Relaxed structures: P63/mmc Ti(0001) on P42/nmc HfO2(001)

5 cells of Ti(0001) on 3 of HfO2(001), with [1-100] along [110]; the film is strained by +3.2% and −0.7% in the plane and −0.9% along its normal. The learned potential PET-MAD placed the film on the substrate, for up to three pairs of terminations. DFT then relaxed up to 6 Å on each side of the interface, with the rest of the substrate held and the rest of the film rigid, and the same atoms of each slab alone.

The interface (Hf21O42Ti25), relaxed in r2SCAN+rVV10:
88
Lattice="3.5642 3.5642 0 -7.1284 3.5642 0 0 0 43.2" pbc="T T F"
O -5.373 3.572 7.567
O -1.809 3.572 7.567
O 1.755 3.572 7.567
Hf -1.805 1.789 8.511
Hf 1.76 1.789 8.511
Hf -1.805 5.354 8.511
O -0.021 1.791 9.445
O -3.586 5.355 9.445
O -0.022 5.355 9.445
O -5.367 3.571 10.176
O -1.803 3.571 10.176
O 1.761 3.571 10.176
Hf -3.588 3.565 11.149
Hf -0.024 3.565 11.149
Hf 3.541 3.565 11.149
O -0.004 1.783 12.148
O -3.569 5.347 12.148
O -0.004 5.347 12.148
O -5.345 3.564 12.746
O -1.78 3.564 12.746
O 1.784 3.564 12.746
Hf -1.782 1.782 13.759
Hf 1.782 1.782 13.759
Hf -1.782 5.346 13.759
O -3.564 1.782 14.798
O 0 1.782 14.798
O -3.564 5.346 14.798
O -5.346 3.564 15.297
O -1.782 3.564 15.297
O 1.782 3.564 15.297
Hf 0 0 16.336
Hf -3.564 3.564 16.336
Hf 0 3.564 16.336
O -3.564 1.782 17.374
O 0 1.782 17.374
O -3.564 5.346 17.374
O -5.346 3.564 17.873
O -1.782 3.564 17.873
O 1.782 3.564 17.873
Hf -1.782 1.782 18.912
Hf 1.782 1.782 18.912
Hf -1.782 5.346 18.912
O -3.556 5.439 19.945
O -3.566 1.808 19.985
O -0.011 1.79 19.953
O -5.317 3.622 20.44
O -1.799 3.601 20.448
O 1.763 3.596 20.425
Hf -3.581 3.502 21.546
Hf -7.112 3.578 21.47
Hf -0.004 3.598 21.458
O 0.057 1.862 22.529
O -3.57 5.331 22.526
O -0.117 5.282 22.624
O 1.903 3.623 22.928
O -1.929 3.462 22.995
O -5.394 3.567 23.02
Hf 1.762 1.885 23.951
Hf -1.883 5.266 23.955
Hf -1.594 1.762 24.064
O 0.179 1.17 25.163
O -3.709 5.399 25.236
O -4.72 2.739 25.556
Ti -0.148 2.926 26.462
Ti 2.696 3.606 26.546
Ti -3.114 2.193 26.616
Ti -5.173 4.36 26.638
Ti -2.339 5.026 26.789
Ti -1.402 1.67 28.829
Ti 1.419 2.395 28.823
Ti -3.638 3.663 28.901
Ti -0.628 4.406 28.858
Ti -2.897 6.645 28.87
Ti -3.046 2.169 31.149
Ti -0.195 2.882 31.149
Ti 2.656 3.595 31.149
Ti -5.185 4.308 31.149
Ti -2.334 5.021 31.149
Ti -1.444 1.643 33.488
Ti 1.407 2.355 33.488
Ti -3.583 3.781 33.488
Ti -0.732 4.494 33.488
Ti -2.87 6.633 33.488
Ti -3.073 2.154 35.638
Ti -0.222 2.866 35.638
Ti 2.629 3.579 35.638
Ti -5.212 4.292 35.638
Ti -2.361 5.005 35.638

The strained slab of P63/mmc Ti(0001) alone (Ti25), relaxed in r2SCAN+rVV10:
25
Lattice="3.5642 3.5642 0 -7.1284 3.5642 0 0 0 22.4" pbc="T T F"
Ti -3.117 2.289 6.728
Ti -0.264 3.002 6.734
Ti 2.587 3.715 6.734
Ti -5.255 4.427 6.729
Ti -2.402 5.141 6.733
Ti -1.525 1.754 8.868
Ti 1.33 2.463 8.869
Ti -3.66 3.892 8.867
Ti -0.808 4.606 8.87
Ti -2.946 6.744 8.87
Ti -3.107 2.298 11.202
Ti -0.255 3.011 11.202
Ti 2.596 3.724 11.202
Ti -5.245 4.437 11.202
Ti -2.394 5.149 11.202
Ti -1.505 1.772 13.541
Ti 1.347 2.484 13.541
Ti -3.643 3.91 13.541
Ti -0.792 4.623 13.541
Ti -2.93 6.761 13.541
Ti -3.134 2.283 15.69
Ti -0.282 2.995 15.69
Ti 2.569 3.708 15.69
Ti -5.272 4.421 15.69
Ti -2.421 5.134 15.69
